Relaxed structures from a DFT study of these cases:
- (dimethylamino)dimethyl(3,3,3-trifluoropropyl)silane adsorbed on bare Mo(110)
- the reaction SiMe2(C2H4CF3)(NMe2) → C7H15F3NSi* + H* (by C-H scission; SiMe2(C2H4CF3)(NMe2) = (dimethylamino)dimethyl(3,3,3-trifluoropropyl)silane) on bare Mo(110)
- the reaction SiMe2(C2H4CF3)(NMe2) → SiMe2(C2H4CF3)* + NMe2* (SiMe2(C2H4CF3)(NMe2) = (dimethylamino)dimethyl(3,3,3-trifluoropropyl)silane) on bare Mo(110)

They can include metastable forms and reference structures, such as a clean host or a free molecule. Learned potentials proposed many of the starting structures, and made any amorphous part.

A slab (C7F3H16Mo64NSi), relaxed in r2SCAN+rVV10 with the first 32 atoms held:
92
Lattice="10.8912 0 0 -3.6304 10.2683 0 0 0 30" pbc="T T F"
Mo 0.908 1.284 6
Mo 3.63 1.284 6
Mo 6.353 1.284 6
Mo 9.076 1.284 6
Mo 0 3.851 6
Mo 2.723 3.851 6
Mo 5.446 3.851 6
Mo 8.168 3.851 6
Mo -0.908 6.418 6
Mo 1.815 6.418 6
Mo 4.538 6.418 6
Mo 7.261 6.418 6
Mo -1.815 8.985 6
Mo 0.908 8.985 6
Mo 3.63 8.985 6
Mo 6.353 8.985 6
Mo 0 0 8.223
Mo 2.723 0 8.223
Mo 5.446 0 8.223
Mo 8.168 0 8.223
Mo -0.908 2.567 8.223
Mo 1.815 2.567 8.223
Mo 4.538 2.567 8.223
Mo 7.261 2.567 8.223
Mo -1.815 5.134 8.223
Mo 0.908 5.134 8.223
Mo 3.63 5.134 8.223
Mo 6.353 5.134 8.223
Mo -2.723 7.701 8.223
Mo 0 7.701 8.223
Mo 2.723 7.701 8.223
Mo 5.446 7.701 8.223
Mo -0.003 3.852 10.449
Mo -0.904 6.419 10.45
Mo 0.908 1.286 10.457
Mo 3.635 1.284 10.45
Mo 6.352 1.281 10.453
Mo 9.079 1.281 10.455
Mo 2.723 3.851 10.452
Mo 5.428 3.866 10.468
Mo 8.164 3.85 10.45
Mo 1.834 6.405 10.467
Mo 4.54 6.412 10.458
Mo 7.262 6.414 10.451
Mo -1.818 8.985 10.457
Mo 0.91 8.983 10.452
Mo 3.627 8.988 10.452
Mo 6.352 8.984 10.455
Mo 5.444 0.003 12.591
Mo 8.175 0.012 12.592
Mo 10.887 0.004 12.596
Mo 1.804 2.541 12.561
Mo 4.522 2.564 12.579
Mo 7.271 2.555 12.565
Mo 9.974 2.561 12.595
Mo -1.808 5.132 12.572
Mo 0.886 5.124 12.573
Mo 6.355 5.147 12.618
Mo -2.711 7.704 12.588
Mo -0.018 7.706 12.579
Mo 2.719 7.713 12.579
Mo 5.467 7.733 12.551
Mo -0.907 10.257 12.588
Mo 3.635 5.123 12.724
H 6.761 4.602 14.83
H 2.448 7.296 14.863
H 1.202 5.293 14.971
H 4.121 2.378 15.106
N 3.319 5.375 15.143
H 1.986 3.722 15.298
H 6.322 6.269 15.326
H 4.196 7.318 15.273
C 2.014 4.787 15.525
C 3.247 6.819 15.468
H 6.511 2.14 15.584
C 6.309 5.219 15.634
F 1.426 10.185 15.697
C 4.481 2.741 16.084
Si 4.628 4.613 16.144
C 5.807 2.056 16.42
H 7.014 5.128 16.468
H 2.955 6.988 16.512
H 1.795 4.945 16.59
C 5.652 0.587 16.707
H 3.711 2.438 16.804
F 3.213 10.26 16.92
H 6.289 2.486 17.303
F 4.902 0.363 17.809
C 4.38 5.127 17.929
H 4.633 6.176 18.098
H 3.367 4.956 18.298
H 5.052 4.531 18.554

A slab (C7F3H16Mo64NSi), relaxed in r2SCAN+rVV10 with the first 32 atoms held:
92
Lattice="10.8912 0 0 -3.6304 10.2683 0 0 0 30" pbc="T T F"
Mo 0.908 1.284 6
Mo 3.63 1.284 6
Mo 6.353 1.284 6
Mo 9.076 1.284 6
Mo 0 3.851 6
Mo 2.723 3.851 6
Mo 5.446 3.851 6
Mo 8.168 3.851 6
Mo -0.908 6.418 6
Mo 1.815 6.418 6
Mo 4.538 6.418 6
Mo 7.261 6.418 6
Mo -1.815 8.985 6
Mo 0.908 8.985 6
Mo 3.63 8.985 6
Mo 6.353 8.985 6
Mo 0 0 8.223
Mo 2.723 0 8.223
Mo 5.446 0 8.223
Mo 8.168 0 8.223
Mo -0.908 2.567 8.223
Mo 1.815 2.567 8.223
Mo 4.538 2.567 8.223
Mo 7.261 2.567 8.223
Mo -1.815 5.134 8.223
Mo 0.908 5.134 8.223
Mo 3.63 5.134 8.223
Mo 6.353 5.134 8.223
Mo -2.723 7.701 8.223
Mo 0 7.701 8.223
Mo 2.723 7.701 8.223
Mo 5.446 7.701 8.223
Mo 9.072 1.286 10.448
Mo 5.449 3.852 10.45
Mo 8.169 3.85 10.448
Mo 0.909 8.984 10.448
Mo 0.907 1.283 10.456
Mo 3.628 1.281 10.457
Mo 6.355 1.282 10.452
Mo 0.003 3.849 10.454
Mo 2.723 3.852 10.459
Mo -0.914 6.421 10.452
Mo 1.812 6.419 10.45
Mo 4.539 6.419 10.453
Mo 7.243 6.434 10.469
Mo -1.815 8.98 10.452
Mo 3.649 8.973 10.467
Mo 6.357 8.978 10.462
Mo 0.022 0.035 12.546
Mo 2.741 0.006 12.589
Mo 5.43 0.011 12.584
Mo 8.163 0.015 12.586
Mo -0.906 2.577 12.593
Mo 1.813 2.573 12.596
Mo 4.545 2.557 12.597
Mo 7.259 2.568 12.577
Mo -1.809 5.115 12.56
Mo 0.897 5.126 12.596
Mo 3.615 5.105 12.562
Mo 6.334 5.123 12.581
Mo -2.717 7.714 12.639
Mo 0.009 7.701 12.57
Mo 2.7 7.693 12.575
Mo 5.444 7.686 12.716
H 4.273 9.854 14.827
H -2.336 6.973 14.869
H -2.893 8.685 14.943
H 3.008 7.88 14.957
H 5.744 5.068 15.074
N 5.127 7.928 15.13
H 3.766 6.294 15.278
H 6.019 9.865 15.265
C 5.063 9.373 15.444
H 8.164 4.576 15.499
C 3.813 7.358 15.507
C 8.086 7.744 15.514
H 7.085 3.336 16.097
C 6.182 5.305 16.062
C 7.385 4.379 16.244
Si 6.438 7.166 16.154
H -2.08 7.937 16.307
H 4.754 9.55 16.482
H 3.594 7.513 16.572
H 5.401 5.026 16.779
C 8.037 4.462 17.592
F 8.986 3.522 17.745
F 8.64 5.662 17.791
C 6.194 7.766 17.907
H 6.45 8.821 18.02
H 5.173 7.624 18.268
F 7.158 4.306 18.606
H 6.851 7.198 18.567

A slab (C7F3H16Mo64NSi), relaxed in r2SCAN+rVV10 with the first 32 atoms held:
92
Lattice="10.8912 0 0 -3.6304 10.2683 0 0 0 30" pbc="T T F"
Mo 0.908 1.284 6
Mo 3.63 1.284 6
Mo 6.353 1.284 6
Mo 9.076 1.284 6
Mo 0 3.851 6
Mo 2.723 3.851 6
Mo 5.446 3.851 6
Mo 8.168 3.851 6
Mo -0.908 6.418 6
Mo 1.815 6.418 6
Mo 4.538 6.418 6
Mo 7.261 6.418 6
Mo -1.815 8.985 6
Mo 0.908 8.985 6
Mo 3.63 8.985 6
Mo 6.353 8.985 6
Mo 0 0 8.223
Mo 2.723 0 8.223
Mo 5.446 0 8.223
Mo 8.168 0 8.223
Mo -0.908 2.567 8.223
Mo 1.815 2.567 8.223
Mo 4.538 2.567 8.223
Mo 7.261 2.567 8.223
Mo -1.815 5.134 8.223
Mo 0.908 5.134 8.223
Mo 3.63 5.134 8.223
Mo 6.353 5.134 8.223
Mo -2.723 7.701 8.223
Mo 0 7.701 8.223
Mo 2.723 7.701 8.223
Mo 5.446 7.701 8.223
Mo 6.356 1.284 10.446
Mo -0.91 6.416 10.448
Mo 0.909 8.981 10.448
Mo 0.908 1.286 10.456
Mo 3.632 1.284 10.451
Mo 9.075 1.283 10.456
Mo 2.718 3.849 10.454
Mo 0.001 3.853 10.456
Mo 5.427 3.863 10.467
Mo 8.166 3.854 10.453
Mo 1.834 6.406 10.469
Mo 4.533 6.413 10.454
Mo 7.262 6.416 10.453
Mo -1.816 8.985 10.457
Mo 3.625 8.986 10.453
Mo 6.353 8.987 10.458
Mo 5.446 0.003 12.587
Mo 8.166 0.013 12.591
Mo 10.888 0.003 12.593
Mo 1.809 2.56 12.603
Mo 4.549 2.555 12.554
Mo 7.266 2.557 12.588
Mo 9.975 2.564 12.58
Mo 0.901 5.134 12.574
Mo 6.352 5.138 12.579
Mo 9.072 5.135 12.592
Mo -2.716 7.709 12.587
Mo -0.006 7.706 12.578
Mo 2.718 7.719 12.582
Mo 5.466 7.723 12.556
Mo -0.9 10.252 12.575
Mo 3.622 5.127 12.737
H 1.733 2.277 14.915
H 5.823 5.549 15.021
H 0.608 5.577 15.052
H 2.552 7.108 15.132
H 4.317 7.356 15.107
N 3.718 5.323 15.177
H 3.458 2.146 15.346
H 5.288 3.904 15.448
C 3.51 6.75 15.531
H -0.447 3.438 15.568
C 5.094 4.965 15.608
F 8.883 5.59 15.633
C 2.492 2.537 15.676
C 0.825 5.133 16.04
Si 2.526 4.341 16.133
C -0.283 4.141 16.393
H 2.196 1.954 16.557
H 3.512 6.908 16.618
C -1.603 4.811 16.662
H 5.262 5.217 16.662
H 0.811 5.977 16.741
F 8.306 3.913 16.881
H -0.054 3.554 17.288
F -1.554 5.611 17.75
C 3.047 4.396 17.935
H 3.923 3.774 18.127
H 3.257 5.401 18.306
H 2.229 3.995 18.541

A slab (C7F3H16Mo64NSi), relaxed in r2SCAN+rVV10 with the first 32 atoms held:
92
Lattice="10.8912 0 0 -3.6304 10.2683 0 0 0 30" pbc="T T F"
Mo 0.908 1.284 6
Mo 3.63 1.284 6
Mo 6.353 1.284 6
Mo 9.076 1.284 6
Mo 0 3.851 6
Mo 2.723 3.851 6
Mo 5.446 3.851 6
Mo 8.168 3.851 6
Mo -0.908 6.418 6
Mo 1.815 6.418 6
Mo 4.538 6.418 6
Mo 7.261 6.418 6
Mo -1.815 8.985 6
Mo 0.908 8.985 6
Mo 3.63 8.985 6
Mo 6.353 8.985 6
Mo 0 0 8.223
Mo 2.723 0 8.223
Mo 5.446 0 8.223
Mo 8.168 0 8.223
Mo -0.908 2.567 8.223
Mo 1.815 2.567 8.223
Mo 4.538 2.567 8.223
Mo 7.261 2.567 8.223
Mo -1.815 5.134 8.223
Mo 0.908 5.134 8.223
Mo 3.63 5.134 8.223
Mo 6.353 5.134 8.223
Mo -2.723 7.701 8.223
Mo 0 7.701 8.223
Mo 2.723 7.701 8.223
Mo 5.446 7.701 8.223
Mo 0.005 3.847 10.449
Mo 4.534 6.416 10.449
Mo 3.633 8.983 10.448
Mo 0.909 1.286 10.452
Mo 3.627 1.282 10.451
Mo 6.353 1.281 10.457
Mo 9.074 1.285 10.454
Mo 8.17 3.85 10.455
Mo 2.721 3.85 10.454
Mo 5.448 3.853 10.457
Mo -0.911 6.425 10.46
Mo 1.797 6.43 10.466
Mo 7.26 6.421 10.451
Mo -1.798 8.968 10.471
Mo 0.907 8.984 10.452
Mo 6.36 8.982 10.452
Mo 9.058 5.1 12.547
Mo 2.74 0.007 12.579
Mo 5.459 0.026 12.565
Mo 8.176 0.005 12.595
Mo 10.879 0.016 12.561
Mo 1.817 2.566 12.591
Mo 4.537 2.576 12.591
Mo 7.265 2.562 12.596
Mo 9.979 2.557 12.592
Mo 0.911 5.124 12.579
Mo 3.647 5.128 12.582
Mo 6.338 5.128 12.587
Mo 2.745 7.712 12.573
Mo 5.434 7.705 12.57
Mo 8.164 7.686 12.636
Mo 0.004 7.714 12.721
H 7.751 8.41 14.814
H 1.175 5.56 14.883
H 8.296 6.7 14.955
H 2.422 7.57 15.013
H 3.166 0.226 15.135
N 0.304 7.482 15.148
H -0.573 5.538 15.288
H 1.63 9.14 15.31
C 0.375 6.04 15.483
C -2.674 7.662 15.489
C 1.6 8.077 15.548
H 0.767 0.479 15.563
F 2.24 2.679 15.723
Si -1.025 8.247 16.117
C -0.851 10.117 16.097
H 7.485 7.498 16.284
C 1.454 0.543 16.414
H 0.661 5.88 16.53
H 1.797 7.932 16.62
C 1.619 2.008 16.718
H 3.535 0.126 16.842
F 0.429 2.613 16.914
H 0.95 0.109 17.283
F 2.351 2.216 17.835
C -0.859 7.698 17.9
H -1.112 6.645 18.037
H 0.137 7.867 18.314
H -1.56 8.278 18.507

A slab (C7F3H16Mo64NSi), relaxed in r2SCAN+rVV10 with the first 32 atoms held:
92
Lattice="10.8912 0 0 -3.6304 10.2683 0 0 0 30" pbc="T T F"
Mo 0.908 1.284 6
Mo 3.63 1.284 6
Mo 6.353 1.284 6
Mo 9.076 1.284 6
Mo 0 3.851 6
Mo 2.723 3.851 6
Mo 5.446 3.851 6
Mo 8.168 3.851 6
Mo -0.908 6.418 6
Mo 1.815 6.418 6
Mo 4.538 6.418 6
Mo 7.261 6.418 6
Mo -1.815 8.985 6
Mo 0.908 8.985 6
Mo 3.63 8.985 6
Mo 6.353 8.985 6
Mo 0 0 8.223
Mo 2.723 0 8.223
Mo 5.446 0 8.223
Mo 8.168 0 8.223
Mo -0.908 2.567 8.223
Mo 1.815 2.567 8.223
Mo 4.538 2.567 8.223
Mo 7.261 2.567 8.223
Mo -1.815 5.134 8.223
Mo 0.908 5.134 8.223
Mo 3.63 5.134 8.223
Mo 6.353 5.134 8.223
Mo -2.723 7.701 8.223
Mo 0 7.701 8.223
Mo 2.723 7.701 8.223
Mo 5.446 7.701 8.223
Mo 6.353 1.285 10.448
Mo 8.167 3.851 10.447
Mo -0.907 6.418 10.449
Mo 0.911 1.284 10.457
Mo 3.632 1.281 10.454
Mo 9.08 1.28 10.456
Mo -0.002 3.851 10.456
Mo 2.723 3.851 10.462
Mo 5.442 3.854 10.456
Mo 1.819 6.415 10.457
Mo 4.537 6.419 10.463
Mo 7.263 6.417 10.454
Mo -1.822 8.988 10.459
Mo 0.907 8.984 10.45
Mo 3.629 8.986 10.457
Mo 6.354 8.981 10.458
Mo 2.736 0 12.58
Mo 5.441 0 12.592
Mo 8.148 0.006 12.579
Mo 1.818 2.569 12.58
Mo 4.543 2.557 12.581
Mo 7.261 2.569 12.587
Mo 9.975 2.584 12.571
Mo 0.9 5.136 12.583
Mo 3.626 5.134 12.622
Mo 6.361 5.13 12.574
Mo 9.075 5.132 12.587
Mo -2.718 7.689 12.587
Mo 0.003 7.703 12.585
Mo 2.719 7.705 12.58
Mo 5.441 7.697 12.584
Mo -3.621 10.264 12.634
H 10.241 0.381 14.637
F 3.446 4.852 15.396
H 8.109 7.059 15.366
H -2.762 9.987 15.397
H 4.487 10.128 15.542
C 10.763 0.108 15.611
H 4.685 7.114 15.647
H 5.827 5.78 15.71
H -0.027 1.087 16.105
H -1.63 8.131 16.172
C 5.08 6.325 16.297
C -2.451 7.431 16.345
N 6.317 9.442 16.318
C 4.972 9.942 16.517
C 3.948 5.375 16.556
H -2.035 6.577 16.887
H 8.587 0.624 17.071
H 4.357 9.219 17.053
F 2.91 5.967 17.176
F 4.312 4.323 17.311
Si 7.016 8.18 17.288
C 5.68 6.891 17.581
H 6.124 6.083 18.171
H 4.89 7.318 18.207
H -2.519 9.568 18.832
C 7.602 8.802 18.951
H 6.781 9.244 19.521
H 8.029 7.996 19.552

A slab (C7F3H16Mo64NSi), relaxed in r2SCAN+rVV10 with the first 32 atoms held:
92
Lattice="10.8912 0 0 -3.6304 10.2683 0 0 0 30" pbc="T T F"
Mo 0.908 1.284 6
Mo 3.63 1.284 6
Mo 6.353 1.284 6
Mo 9.076 1.284 6
Mo 0 3.851 6
Mo 2.723 3.851 6
Mo 5.446 3.851 6
Mo 8.168 3.851 6
Mo -0.908 6.418 6
Mo 1.815 6.418 6
Mo 4.538 6.418 6
Mo 7.261 6.418 6
Mo -1.815 8.985 6
Mo 0.908 8.985 6
Mo 3.63 8.985 6
Mo 6.353 8.985 6
Mo 0 0 8.223
Mo 2.723 0 8.223
Mo 5.446 0 8.223
Mo 8.168 0 8.223
Mo -0.908 2.567 8.223
Mo 1.815 2.567 8.223
Mo 4.538 2.567 8.223
Mo 7.261 2.567 8.223
Mo -1.815 5.134 8.223
Mo 0.908 5.134 8.223
Mo 3.63 5.134 8.223
Mo 6.353 5.134 8.223
Mo -2.723 7.701 8.223
Mo 0 7.701 8.223
Mo 2.723 7.701 8.223
Mo 5.446 7.701 8.223
Mo 0.906 1.286 10.449
Mo 3.632 1.282 10.457
Mo 6.354 1.285 10.457
Mo 9.079 1.283 10.452
Mo -0.003 3.85 10.453
Mo 2.724 3.849 10.455
Mo 5.445 3.852 10.457
Mo 8.173 3.851 10.453
Mo -0.927 6.431 10.469
Mo 1.812 6.417 10.453
Mo 4.534 6.419 10.451
Mo 7.264 6.418 10.456
Mo -1.813 8.981 10.455
Mo 0.908 8.98 10.452
Mo 3.633 8.986 10.451
Mo 6.372 8.971 10.466
Mo -0.002 0.016 12.568
Mo 2.745 0.02 12.559
Mo 8.15 0.006 12.58
Mo -0.906 2.567 12.582
Mo 1.826 2.578 12.586
Mo 4.533 2.569 12.596
Mo 7.261 2.554 12.59
Mo 0.922 5.13 12.566
Mo 3.623 5.128 12.596
Mo 6.336 5.106 12.558
Mo 9.063 5.134 12.601
Mo -0.003 7.717 12.604
Mo 2.722 7.699 12.578
Mo 5.424 7.695 12.578
Mo 1.826 10.264 12.595
Mo -2.714 7.695 12.721
H 5.706 8.063 14.871
H 7.068 9.944 14.867
H -1.229 5.044 14.953
H 0.363 7.323 15.024
N 7.811 7.969 15.13
H -2.071 9.847 15.243
H 6.334 6.434 15.274
H 7.972 4.931 15.466
C 6.449 7.499 15.47
C -3.047 9.414 15.457
F -0.634 2.568 15.698
C 8.968 5.244 15.796
H -0.084 8.84 15.831
C -0.141 7.753 15.905
Si -1.861 7.09 16.149
F 8.173 2.477 16.296
H 6.196 7.713 16.517
H -3.313 9.602 16.506
C 9.388 2.905 16.678
H 0.473 7.454 16.762
C -1.482 4.381 16.98
H -0.463 4.618 17.298
F 9.739 2.179 17.765
H 8.754 4.525 17.842
C -2.319 7.366 17.948
H 7.599 6.955 18.223
H -2.313 8.424 18.217
H -1.57 6.879 18.578

A slab (C7F3H16Mo64NSi), relaxed in r2SCAN+rVV10 with the first 32 atoms held:
92
Lattice="10.8912 0 0 -3.6304 10.2683 0 0 0 30" pbc="T T F"
Mo 0.908 1.284 6
Mo 3.63 1.284 6
Mo 6.353 1.284 6
Mo 9.076 1.284 6
Mo 0 3.851 6
Mo 2.723 3.851 6
Mo 5.446 3.851 6
Mo 8.168 3.851 6
Mo -0.908 6.418 6
Mo 1.815 6.418 6
Mo 4.538 6.418 6
Mo 7.261 6.418 6
Mo -1.815 8.985 6
Mo 0.908 8.985 6
Mo 3.63 8.985 6
Mo 6.353 8.985 6
Mo 0 0 8.223
Mo 2.723 0 8.223
Mo 5.446 0 8.223
Mo 8.168 0 8.223
Mo -0.908 2.567 8.223
Mo 1.815 2.567 8.223
Mo 4.538 2.567 8.223
Mo 7.261 2.567 8.223
Mo -1.815 5.134 8.223
Mo 0.908 5.134 8.223
Mo 3.63 5.134 8.223
Mo 6.353 5.134 8.223
Mo -2.723 7.701 8.223
Mo 0 7.701 8.223
Mo 2.723 7.701 8.223
Mo 5.446 7.701 8.223
Mo 0.908 1.281 10.447
Mo 9.075 1.288 10.447
Mo 0.006 3.844 10.447
Mo 2.725 3.851 10.448
Mo -1.794 8.988 10.444
Mo 0.906 8.985 10.449
Mo 6.361 8.982 10.448
Mo 3.63 1.29 10.458
Mo 6.349 1.286 10.458
Mo 5.438 3.85 10.452
Mo 8.164 3.851 10.459
Mo -0.913 6.427 10.459
Mo 1.79 6.432 10.459
Mo 4.542 6.411 10.452
Mo 7.262 6.416 10.456
Mo 3.625 8.989 10.454
Mo 2.705 0.007 12.566
Mo 5.421 0.033 12.579
Mo 8.157 0.008 12.615
Mo 1.81 2.573 12.584
Mo 4.54 2.589 12.598
Mo 7.259 2.558 12.583
Mo 9.978 2.559 12.589
Mo -1.764 5.076 12.583
Mo 0.915 5.136 12.57
Mo 3.657 5.138 12.583
Mo 6.344 5.171 12.635
Mo 2.69 7.724 12.601
Mo 5.403 7.718 12.582
Mo 8.134 7.652 12.604
Mo 7.262 10.242 12.571
Mo -0.024 7.705 12.744
H 4.134 8.602 13.715
C 8.078 6.119 14.357
H 8.743 5.217 14.585
H 7.096 5.789 14.781
N -0.342 7.733 15.146
H -3.058 9.523 15.332
H -0.707 9.831 15.285
H 0.476 5.777 15.377
H 1.663 7.092 15.362
H 5.896 7.959 15.379
H 0.992 9.347 15.442
Si -2.037 7.25 15.644
C 0.669 6.8 15.712
C -0.034 9.075 15.702
F 9.082 0.215 15.98
C 7.795 8.741 16.098
C 6.345 8.31 16.317
H 0.663 6.825 16.808
H -0.129 9.082 16.798
C 5.462 9.424 16.811
F 4.182 9.012 16.942
H 6.257 7.502 17.048
H -2.695 9.175 17.021
H -1.347 5.324 17.091
C -1.892 6.259 17.23
H 7.997 5.996 17.578
H -1.406 6.821 18.031
F 5.851 9.882 18.022

A slab (C7F3H16Mo64NSi), relaxed in r2SCAN+rVV10 with the first 32 atoms held:
92
Lattice="10.8912 0 0 -3.6304 10.2683 0 0 0 30" pbc="T T F"
Mo 0.908 1.284 6
Mo 3.63 1.284 6
Mo 6.353 1.284 6
Mo 9.076 1.284 6
Mo 0 3.851 6
Mo 2.723 3.851 6
Mo 5.446 3.851 6
Mo 8.168 3.851 6
Mo -0.908 6.418 6
Mo 1.815 6.418 6
Mo 4.538 6.418 6
Mo 7.261 6.418 6
Mo -1.815 8.985 6
Mo 0.908 8.985 6
Mo 3.63 8.985 6
Mo 6.353 8.985 6
Mo 0 0 8.223
Mo 2.723 0 8.223
Mo 5.446 0 8.223
Mo 8.168 0 8.223
Mo -0.908 2.567 8.223
Mo 1.815 2.567 8.223
Mo 4.538 2.567 8.223
Mo 7.261 2.567 8.223
Mo -1.815 5.134 8.223
Mo 0.908 5.134 8.223
Mo 3.63 5.134 8.223
Mo 6.353 5.134 8.223
Mo -2.723 7.701 8.223
Mo 0 7.701 8.223
Mo 2.723 7.701 8.223
Mo 5.446 7.701 8.223
Mo 9.082 1.282 10.447
Mo 1.822 6.407 10.444
Mo -1.818 8.988 10.448
Mo 6.352 8.988 10.44
Mo 0.903 1.285 10.452
Mo 3.643 1.282 10.457
Mo 6.342 1.302 10.459
Mo 0.001 3.847 10.45
Mo 2.728 3.838 10.45
Mo 5.437 3.857 10.459
Mo 8.161 3.86 10.47
Mo -0.908 6.417 10.46
Mo 4.535 6.424 10.451
Mo 7.26 6.416 10.453
Mo 0.923 8.976 10.467
Mo 3.618 8.988 10.457
Mo 7.284 2.567 12.546
Mo 0.009 0.001 12.586
Mo 8.203 0.011 12.559
Mo -0.898 2.58 12.592
Mo 1.801 2.57 12.571
Mo -1.796 5.118 12.573
Mo 0.926 5.124 12.582
Mo 3.621 5.157 12.591
Mo -0.031 7.686 12.559
Mo 5.452 7.712 12.56
Mo 8.156 7.716 12.576
Mo 1.783 10.218 12.646
Mo -0.932 10.267 12.567
Mo 4.541 2.538 12.706
Mo 6.348 5.156 12.707
Mo 2.762 7.731 12.687
N 2.28 9.002 14.42
H 4.765 1.601 14.595
H 7.25 5.337 14.628
Si 4.738 4.322 14.805
H 0.319 8.189 14.777
H 4.258 9.79 14.75
C 4.755 2.463 15.32
C 6.448 5.01 15.346
H 1.625 5.272 15.331
C 1.182 8.612 15.318
C 3.368 9.44 15.302
H 1.982 3.626 15.828
H 3.877 2.261 15.938
H 5.661 2.305 15.91
H 6.28 5.906 15.948
H 3.723 8.618 15.939
H 0.795 9.475 15.876
H 6.956 4.254 15.95
H 1.517 7.856 16.037
H 3.04 10.263 15.951
C 2.137 4.677 16.098
C 3.609 5.052 16.172
H 3.721 6.14 16.164
H 4.038 4.694 17.117
F 0.084 4.634 17.262
C 1.4 4.894 17.39
F 1.505 6.169 17.834
F 1.863 4.102 18.38

A slab (C7F3H16Mo64NSi), relaxed in r2SCAN+rVV10 with the first 32 atoms held:
92
Lattice="10.8912 0 0 -3.6304 10.2683 0 0 0 30" pbc="T T F"
Mo 0.908 1.284 6
Mo 3.63 1.284 6
Mo 6.353 1.284 6
Mo 9.076 1.284 6
Mo 0 3.851 6
Mo 2.723 3.851 6
Mo 5.446 3.851 6
Mo 8.168 3.851 6
Mo -0.908 6.418 6
Mo 1.815 6.418 6
Mo 4.538 6.418 6
Mo 7.261 6.418 6
Mo -1.815 8.985 6
Mo 0.908 8.985 6
Mo 3.63 8.985 6
Mo 6.353 8.985 6
Mo 0 0 8.223
Mo 2.723 0 8.223
Mo 5.446 0 8.223
Mo 8.168 0 8.223
Mo -0.908 2.567 8.223
Mo 1.815 2.567 8.223
Mo 4.538 2.567 8.223
Mo 7.261 2.567 8.223
Mo -1.815 5.134 8.223
Mo 0.908 5.134 8.223
Mo 3.63 5.134 8.223
Mo 6.353 5.134 8.223
Mo -2.723 7.701 8.223
Mo 0 7.701 8.223
Mo 2.723 7.701 8.223
Mo 5.446 7.701 8.223
Mo 9.082 1.281 10.447
Mo 0.001 3.847 10.449
Mo 1.822 6.406 10.444
Mo -1.818 8.987 10.448
Mo 6.352 8.987 10.44
Mo 0.903 1.285 10.452
Mo 3.642 1.282 10.457
Mo 6.341 1.302 10.458
Mo 2.728 3.837 10.45
Mo 5.436 3.857 10.459
Mo 8.161 3.859 10.469
Mo -0.908 6.417 10.459
Mo 4.535 6.424 10.45
Mo 7.26 6.416 10.453
Mo 0.923 8.975 10.467
Mo 3.618 8.988 10.456
Mo 7.284 2.565 12.546
Mo 0.009 0 12.586
Mo 2.697 -0.001 12.567
Mo 8.203 0.011 12.558
Mo -0.898 2.58 12.594
Mo 1.802 2.57 12.571
Mo -1.796 5.118 12.572
Mo 0.926 5.124 12.582
Mo 3.621 5.157 12.591
Mo -0.031 7.686 12.558
Mo 5.451 7.712 12.559
Mo 8.155 7.715 12.575
Mo 1.783 10.218 12.645
Mo 4.541 2.538 12.706
Mo 6.349 5.155 12.706
Mo 2.762 7.731 12.687
N 2.275 9 14.42
H 4.765 1.599 14.593
H 7.257 5.324 14.625
Si 4.741 4.32 14.804
H 0.312 8.189 14.769
H 4.251 9.788 14.756
C 4.758 2.461 15.318
C 6.452 5.007 15.344
H 1.632 5.268 15.334
C 1.175 8.607 15.313
C 3.36 9.437 15.306
H 1.99 3.625 15.837
H 3.882 2.26 15.939
H 5.666 2.301 15.905
H 6.287 5.907 15.941
H 3.713 8.614 15.942
H 0.788 9.469 15.874
H 6.955 4.252 15.953
H 1.507 7.848 16.03
H 3.03 10.259 15.954
C 2.145 4.676 16.103
C 3.617 5.053 16.173
H 3.728 6.141 16.162
H 4.048 4.697 17.118
F 0.093 4.638 17.269
C 1.409 4.899 17.395
F 1.516 6.175 17.833
F 1.874 4.111 18.387
